Relaxed structures: Fm-3m LiCl(100) on Fd-3m C(100)

5 cells of LiCl(100) on 10 of C(100), with [031] along [01-2]; the film is strained by −1.0% and −1.0% in the plane and +0.9% along its normal. The learned potential PET-MAD placed the film on the substrate, for up to three pairs of terminations. DFT then relaxed up to 6 Å on each side of the interface, with the rest of the substrate held and the rest of the film rigid, and the same atoms of each slab alone.

The interface (160 C, 40 Cl, 20 H and 40 Li atoms), relaxed in r2SCAN+rVV10:
260
Lattice="2.5165 7.5494 0 -7.5494 2.5165 0 0 0 50.4" pbc="T T F"
H -2.762 1.26 7.54
H -0.246 1.26 7.54
H -5.279 3.776 7.54
H -2.762 3.776 7.54
H -0.246 3.776 7.54
H -5.279 6.292 7.54
H -2.762 6.293 7.54
H -0.246 6.292 7.54
H -5.279 8.809 7.54
H -2.762 8.809 7.54
H -1.362 1.256 8.305
H -6.395 3.772 8.305
H -3.878 3.772 8.305
H -1.362 3.772 8.305
H 1.155 3.772 8.305
H -3.878 6.288 8.305
H -1.362 6.288 8.305
H 1.155 6.288 8.305
H -3.878 8.805 8.305
H -1.362 8.805 8.305
C -2.368 1.259 8.557
C 0.148 1.259 8.557
C -4.884 3.776 8.557
C -2.368 3.775 8.557
C 0.149 3.775 8.557
C -4.884 6.292 8.557
C -2.368 6.292 8.557
C 0.149 6.292 8.557
C -4.884 8.808 8.557
C -2.368 8.808 8.557
C -5.038 2.517 9.392
C -2.522 2.517 9.392
C -0.005 2.517 9.392
C -5.038 5.034 9.392
C -2.522 5.034 9.392
C -0.005 5.033 9.392
C -2.522 7.55 9.392
C -0.005 7.55 9.392
C 2.511 7.55 9.392
C -5.038 7.55 9.392
C -6.293 2.517 10.291
C -3.776 2.517 10.291
C -1.26 2.517 10.291
C -6.293 5.033 10.291
C -3.776 5.033 10.291
C -1.26 5.033 10.291
C 1.257 5.033 10.291
C -3.776 7.55 10.291
C -1.26 7.55 10.291
C 1.257 7.55 10.291
C -3.774 1.258 11.174
C -1.258 1.258 11.174
C -6.291 3.775 11.174
C -3.774 3.775 11.174
C -1.258 3.774 11.174
C 1.259 3.774 11.174
C -3.774 6.291 11.174
C -1.258 6.291 11.174
C 1.259 6.291 11.174
C -3.774 8.807 11.174
C -2.517 1.258 12.062
C 0 1.258 12.062
C -5.033 3.774 12.062
C -2.517 3.774 12.062
C 0 3.774 12.062
C -5.033 6.291 12.062
C -2.517 6.291 12.062
C 0 6.291 12.062
C -5.033 8.807 12.062
C -2.517 8.807 12.062
C 0 0 12.948
C -5.033 2.517 12.948
C -2.517 2.517 12.948
C 0 2.516 12.948
C -5.033 5.033 12.948
C -2.517 5.033 12.948
C 0 5.033 12.948
C -5.033 7.549 12.948
C -2.517 7.549 12.948
C 0 7.549 12.948
C -6.291 2.517 13.838
C -3.775 2.517 13.838
C -1.258 2.517 13.838
C -6.291 5.033 13.838
C -3.775 5.033 13.838
C -1.258 5.033 13.838
C 1.258 5.033 13.838
C -3.775 7.549 13.838
C -1.258 7.549 13.838
C 1.258 7.549 13.838
C -3.775 1.258 14.727
C -1.258 1.258 14.727
C -6.291 3.775 14.727
C -3.775 3.775 14.727
C -1.258 3.775 14.727
C 1.258 3.775 14.727
C -3.775 6.291 14.727
C -1.258 6.291 14.727
C 1.258 6.291 14.727
C -3.775 8.808 14.727
C -2.517 1.258 15.617
C 0 1.258 15.617
C -5.033 3.775 15.617
C -2.517 3.775 15.617
C 0 3.775 15.617
C -5.033 6.291 15.617
C -2.517 6.291 15.617
C 0 6.291 15.617
C -5.033 8.808 15.617
C -2.516 8.808 15.617
C 0 0 16.507
C -5.033 2.517 16.507
C -2.517 2.517 16.507
C 0 2.516 16.507
C -5.033 5.033 16.507
C -2.517 5.033 16.507
C 0 5.033 16.507
C -5.033 7.549 16.507
C -2.517 7.549 16.507
C 0 7.549 16.507
C -6.291 2.517 17.396
C -3.775 2.517 17.396
C -1.258 2.517 17.396
C -6.291 5.033 17.396
C -3.775 5.033 17.396
C -1.258 5.033 17.396
C 1.258 5.033 17.396
C -3.775 7.549 17.396
C -1.258 7.549 17.396
C 1.258 7.549 17.396
C -1.253 1.257 18.287
C -6.297 3.774 18.287
C -3.77 3.777 18.287
C -1.264 3.775 18.287
C -6.285 6.292 18.289
C -3.782 6.29 18.29
C -1.255 6.291 18.289
C 1.252 6.292 18.289
C -3.767 8.808 18.287
C -1.264 8.806 18.287
C -2.517 1.26 19.148
C -5.034 3.776 19.15
C 0 3.777 19.15
C -5.032 8.807 19.149
C -0.001 1.26 19.203
C -2.517 3.777 19.203
C -5.033 6.293 19.208
C -2.518 6.296 19.151
C -0.001 6.293 19.205
C -2.516 8.81 19.204
C -2.517 2.429 20.071
C -5.033 2.606 20.074
C -0.001 2.606 20.074
C -5.034 4.947 20.076
C 0 4.947 20.076
C -2.516 5.125 20.075
C -2.517 7.465 20.077
C -5.03 7.639 20.078
C -0.002 7.64 20.076
C -5.032 9.978 20.074
C -6.291 2.519 21.017
C -3.774 2.516 21.014
C -1.26 2.519 21.015
C -6.294 5.033 21.019
C -3.775 5.033 21.016
C -1.257 5.035 21.019
C 1.259 5.034 21.023
C -3.773 7.55 21.023
C -1.26 7.554 21.021
C 1.259 7.55 21.018
C -0.697 1.261 21.686
C -6.861 3.776 21.684
C -3.212 3.773 21.679
C -1.827 3.777 21.678
C -5.723 6.289 21.685
C -4.335 6.291 21.694
C -0.698 6.295 21.696
C 0.691 6.294 21.688
C -3.211 8.812 21.687
C -1.823 8.813 21.689
Cl -1.837 0.719 24.83
Cl -5.829 3.712 24.825
Cl 1.178 4.731 24.873
Cl -2.849 7.72 24.913
Li -3.843 2.209 25.03
Li -0.324 2.71 25.038
Cl -2.321 4.241 24.975
Li -4.35 5.741 25.012
Li -0.816 6.239 25.006
Li -4.844 9.257 25.039
Li -1.835 0.705 27.433
Li -5.845 3.721 27.434
Li -2.33 4.235 27.445
Li 1.186 4.728 27.431
Li -2.836 7.734 27.433
Cl -3.846 2.206 27.482
Cl -0.311 2.701 27.48
Cl -4.36 5.734 27.488
Cl -0.809 6.247 27.488
Cl -4.85 9.266 27.471
Cl -1.828 0.701 30.03
Li -3.841 2.211 30.03
Li -0.318 2.714 30.03
Cl -5.854 3.721 30.03
Cl -2.331 4.224 30.03
Cl 1.192 4.728 30.03
Li -4.345 5.734 30.03
Li -0.821 6.237 30.03
Cl -2.835 7.747 30.03
Li -4.848 9.257 30.03
Li -1.828 0.701 32.594
Cl -3.841 2.211 32.594
Cl -0.318 2.714 32.594
Li -5.854 3.721 32.594
Li -2.331 4.224 32.594
Li 1.192 4.728 32.594
Cl -4.345 5.734 32.594
Cl -0.821 6.237 32.594
Li -2.835 7.747 32.594
Cl -4.848 9.257 32.594
Cl -1.828 0.701 35.158
Li -3.841 2.211 35.158
Li -0.318 2.714 35.158
Cl -5.854 3.721 35.158
Cl -2.331 4.224 35.158
Cl 1.192 4.728 35.158
Li -4.345 5.734 35.158
Li -0.821 6.237 35.158
Cl -2.835 7.747 35.158
Li -4.848 9.257 35.158
Li -1.828 0.701 37.722
Cl -3.841 2.211 37.722
Cl -0.318 2.714 37.722
Li -5.854 3.721 37.722
Li -2.331 4.224 37.722
Li 1.192 4.728 37.722
Cl -4.345 5.734 37.722
Cl -0.821 6.237 37.722
Li -2.835 7.747 37.722
Cl -4.848 9.257 37.722
Cl -1.828 0.699 40.258
Li -3.833 2.215 40.323
Li -0.31 2.719 40.323
Cl -5.854 3.719 40.258
Cl -2.331 4.222 40.258
Cl 1.192 4.725 40.258
Li -4.337 5.738 40.323
Li -0.813 6.242 40.323
Cl -2.834 7.745 40.258
Li -4.84 9.261 40.323
Li -1.825 0.702 42.699
Li -5.852 3.722 42.699
Li -2.328 4.225 42.699
Li 1.195 4.728 42.699
Li -2.832 7.748 42.699
Cl -3.838 2.208 42.878
Cl -0.315 2.711 42.878
Cl -4.342 5.731 42.878
Cl -0.819 6.234 42.878
Cl -4.845 9.254 42.878

The strained slab of Fm-3m LiCl(100) alone (40 Cl and 40 Li atoms), relaxed in r2SCAN+rVV10:
80
Lattice="2.5165 7.5494 0 -7.5494 2.5165 0 0 0 32" pbc="T T F"
Cl -1.834 0.695 6.998
Cl -5.858 3.712 6.998
Cl -2.336 4.218 6.996
Cl 1.185 4.721 6.998
Cl -2.843 7.737 7
Li -3.851 2.211 7.185
Li -0.325 2.708 7.186
Li -4.348 5.73 7.185
Li -0.83 6.232 7.184
Li -4.86 9.254 7.186
Li -1.837 0.699 9.547
Li -5.86 3.719 9.548
Li -2.335 4.22 9.539
Li 1.188 4.726 9.539
Li -2.843 7.741 9.537
Cl -3.846 2.206 9.619
Cl -0.325 2.711 9.619
Cl -4.349 5.729 9.618
Cl -0.829 6.232 9.617
Cl -4.854 9.25 9.62
Cl -1.835 0.698 12.156
Li -3.848 2.208 12.156
Li -0.325 2.711 12.156
Cl -5.861 3.717 12.156
Cl -2.338 4.221 12.156
Cl 1.185 4.724 12.156
Li -4.351 5.731 12.156
Li -0.828 6.234 12.156
Cl -2.842 7.744 12.156
Li -4.855 9.254 12.156
Li -1.835 0.698 14.72
Cl -3.848 2.208 14.72
Cl -0.325 2.711 14.72
Li -5.861 3.717 14.72
Li -2.338 4.221 14.72
Li 1.185 4.724 14.72
Cl -4.351 5.731 14.72
Cl -0.828 6.234 14.72
Li -2.842 7.744 14.72
Cl -4.855 9.254 14.72
Cl -1.835 0.698 17.284
Li -3.848 2.208 17.284
Li -0.325 2.711 17.284
Cl -5.861 3.717 17.284
Cl -2.338 4.221 17.284
Cl 1.185 4.724 17.284
Li -4.351 5.731 17.284
Li -0.828 6.234 17.284
Cl -2.842 7.744 17.284
Li -4.855 9.254 17.284
Li -1.835 0.698 19.848
Cl -3.848 2.208 19.848
Cl -0.325 2.711 19.848
Li -5.861 3.717 19.848
Li -2.338 4.221 19.848
Li 1.185 4.724 19.848
Cl -4.351 5.731 19.848
Cl -0.828 6.234 19.848
Li -2.842 7.744 19.848
Cl -4.855 9.254 19.848
Cl -1.835 0.695 22.384
Li -3.84 2.212 22.45
Li -0.317 2.715 22.45
Cl -5.861 3.715 22.384
Cl -2.338 4.218 22.384
Cl 1.185 4.722 22.384
Li -4.344 5.735 22.45
Li -0.821 6.238 22.45
Cl -2.841 7.741 22.384
Li -4.847 9.258 22.45
Li -1.832 0.699 24.825
Li -5.859 3.718 24.825
Li -2.336 4.221 24.825
Li 1.188 4.725 24.825
Li -2.839 7.745 24.825
Cl -3.845 2.204 25.004
Cl -0.322 2.708 25.004
Cl -4.349 5.728 25.004
Cl -0.826 6.231 25.004
Cl -4.852 9.251 25.004
